Relaxed structures from a DFT study of the etch step (*O)3Zr(OH) + HF(g) → (*O)3ZrF + H2O(g) (HF replacing OH; Zr in place of the reacting Si atom) on α-cristobalite SiO2(101) with 4.9 single silanols per nm²

They can include metastable forms, forms that only their symmetry keeps from distorting, and reference structures, such as a clean host or a free molecule. Many lattices were held, and may come from another functional. Learned potentials proposed many of the starting structures, and made any amorphous part.

A slab (1 F, 15 H, 63 O, 31 Si and 1 Zr atoms), relaxed in r2SCAN+rVV10 with the first 40 atoms held:
111
Lattice="12.8567 0 0 -2.0524 12.6918 0 0 0 25" pbc="T T F"
H 7.08 2.814 6
H 3.353 5.987 6
H -0.375 9.16 6
H 8.755 12.333 6
H 1.73 0.184 6.474
H 10.859 3.357 6.474
H 7.132 6.53 6.474
H 3.405 9.703 6.474
O 5.86 1.102 7.332
O 2.133 4.275 7.332
O 11.262 7.448 7.332
O 7.535 10.621 7.332
Si 6.589 2.542 7.355
Si 2.862 5.715 7.355
Si -0.866 8.888 7.355
Si 8.264 12.061 7.355
Si 2.254 0.295 7.843
O 9.267 0.518 7.774
Si 11.383 3.467 7.843
O 5.539 3.691 7.774
Si 7.656 6.64 7.843
O 1.812 6.864 7.774
Si 3.929 9.813 7.843
O 10.941 10.037 7.774
O 0 2.816 7.898
O 9.129 5.989 7.898
O 5.402 9.162 7.898
O 1.675 12.335 7.898
Si 5.232 0.017 8.345
O 2.383 1.84 8.29
Si 1.505 3.19 8.345
O 11.512 5.013 8.29
Si 10.634 6.363 8.345
O 7.785 8.186 8.29
Si 6.907 9.536 8.345
O 4.058 11.358 8.29
O 7.806 2.577 8.414
O 4.078 5.75 8.414
O 0.351 8.923 8.414
O 9.481 12.096 8.414
Si 10.776 11.239 8.85
Si 9.107 1.719 8.853
O 10.409 2.675 8.863
Si 5.38 4.892 8.852
O 6.682 5.846 8.864
Si 1.65 8.065 8.853
O 2.955 9.02 8.867
O -0.773 12.189 8.866
O 5.23 0.622 9.848
O 1.553 3.864 9.809
O 10.68 7.024 9.814
O 6.902 10.151 9.839
O 5.204 4.298 10.348
O 1.449 7.488 10.348
O 10.529 10.679 10.343
O 8.934 1.15 10.357
Si 4.441 0.402 11.24
O 0.19 2.144 11.209
O 9.152 5.416 11.201
Si 9.997 6.796 11.25
O 5.625 8.304 11.219
O 1.627 11.662 11.205
Si 0.896 3.599 11.251
Si 6.25 9.799 11.273
O 3.376 1.614 11.46
O -0.162 4.766 11.59
O 9.014 8.027 11.586
O 5.122 10.864 11.703
Si 9.512 1.43 11.851
Si 5.708 4.431 11.881
Si 1.941 7.681 11.881
Si 11.052 10.845 11.864
O 10.97 0.763 12.035
O -0.372 10.126 12.018
O 9.674 3.016 12.126
O 7.2 3.848 12.09
O 3.417 7.064 12.076
Si 12.509 1.104 12.333
Si 8.732 4.315 12.317
O 2.033 9.245 12.279
Si 1.145 10.589 12.334
O -1.578 12.404 12.258
O 2.052 3.65 12.392
O 5.755 5.961 12.369
O 11.151 6.762 12.384
Si 4.97 7.373 12.384
O 7.409 9.938 12.408
O 5.454 0.482 12.498
Si 3.331 2.696 12.665
Si -0.386 5.895 12.735
O 4.683 3.564 12.796
O 0.896 6.875 12.825
Si 8.749 9.106 12.765
O 8.514 0.751 12.915
O 9.989 10.141 12.859
Zr 4.979 12.203 13.114
O -0.156 1.794 13.801
O 8.938 4.959 13.8
O 5.106 8.098 13.824
O 1.344 11.23 13.812
H 1.097 12.152 13.945
O 3.036 1.885 14.065
H 9.846 4.927 14.138
O -0.745 5.167 14.149
H 0.723 1.704 14.193
H 5.989 8.197 14.203
O 8.432 8.357 14.171
H -0.38 4.286 14.295
H 8.795 7.475 14.31
H 3.641 2.043 14.795
F 4.854 11.604 14.927

A slab (1 F, 15 H, 63 O, 31 Si and 1 Zr atoms), relaxed in r2SCAN+rVV10 with the first 40 atoms held:
111
Lattice="12.8567 0 0 -2.0524 12.6918 0 0 0 25" pbc="T T F"
H 7.08 2.814 6
H 3.353 5.987 6
H -0.375 9.16 6
H 8.755 12.333 6
H 1.73 0.184 6.474
H 10.859 3.357 6.474
H 7.132 6.53 6.474
H 3.405 9.703 6.474
O 5.86 1.102 7.332
O 2.133 4.275 7.332
O 11.262 7.448 7.332
O 7.535 10.621 7.332
Si 6.589 2.542 7.355
Si 2.862 5.715 7.355
Si -0.866 8.888 7.355
Si 8.264 12.061 7.355
Si 2.254 0.294 7.843
O 9.266 0.518 7.774
Si 11.383 3.467 7.843
O 5.539 3.691 7.774
Si 7.656 6.64 7.843
O 1.812 6.864 7.774
Si 3.929 9.813 7.843
O 10.942 10.037 7.774
O 0 2.816 7.898
O 9.129 5.989 7.898
O 5.402 9.162 7.898
O 1.675 12.335 7.898
Si 5.232 0.017 8.345
O 2.383 1.84 8.29
Si 1.505 3.19 8.345
O 11.512 5.013 8.29
Si 10.634 6.363 8.345
O 7.785 8.186 8.29
Si 6.907 9.536 8.345
O 4.058 11.358 8.29
O 7.806 2.577 8.414
O 4.078 5.75 8.414
O 0.351 8.923 8.414
O 9.48 12.096 8.414
Si 1.65 8.065 8.849
Si 10.777 11.238 8.849
Si 9.108 1.718 8.856
O 10.409 2.676 8.864
Si 5.379 4.892 8.854
O 6.68 5.848 8.864
O 2.954 9.021 8.869
O -0.773 12.19 8.867
O 5.234 0.62 9.847
O 1.549 3.878 9.804
O 10.672 7.024 9.816
O 6.898 10.155 9.838
O 5.202 4.301 10.348
O 1.44 7.485 10.342
O 10.55 10.662 10.341
O 8.943 1.152 10.364
Si 4.431 0.446 11.235
O 0.179 2.184 11.219
Si 0.89 3.636 11.249
O 9.12 5.448 11.216
O 5.606 8.329 11.232
O 1.61 11.706 11.233
Si 9.981 6.817 11.252
Si 6.239 9.82 11.274
O 3.384 1.67 11.42
O -0.168 4.811 11.574
O 9.013 8.063 11.577
O 5.116 10.898 11.694
Si 9.515 1.454 11.858
Si 5.689 4.436 11.889
Si 1.934 7.686 11.87
Si 11.05 10.869 11.864
O 10.972 0.797 12.067
O 9.663 3.044 12.111
O 7.184 3.856 12.102
O 3.405 7.068 12.074
O -0.374 10.149 12.073
O -1.582 12.431 12.212
Si 12.518 1.134 12.344
Si 8.712 4.332 12.323
O 2.035 9.258 12.253
Si 1.152 10.606 12.329
O 2.045 3.71 12.388
O 5.746 5.973 12.361
O 11.132 6.785 12.39
Si 4.957 7.38 12.386
O 7.396 9.962 12.411
O 5.443 0.53 12.493
Si 3.298 2.719 12.663
Si -0.398 5.923 12.732
O 4.657 3.58 12.798
O 0.879 6.914 12.829
Si 8.742 9.136 12.761
O 8.513 0.78 12.924
O 9.979 10.176 12.859
Zr 4.965 12.244 13.099
O -0.11 1.787 13.818
O 8.926 4.961 13.812
O 5.076 8.099 13.832
O 1.389 11.334 13.776
O 2.91 1.926 14.037
H 0.81 1.766 14.129
H 9.833 4.914 14.15
O -0.75 5.197 14.148
H 3.336 1.07 14.181
H 5.956 8.2 14.215
O 8.431 8.387 14.168
H -0.317 4.358 14.341
H 8.817 7.517 14.32
H 1.436 10.769 14.553
F 4.754 11.591 14.889
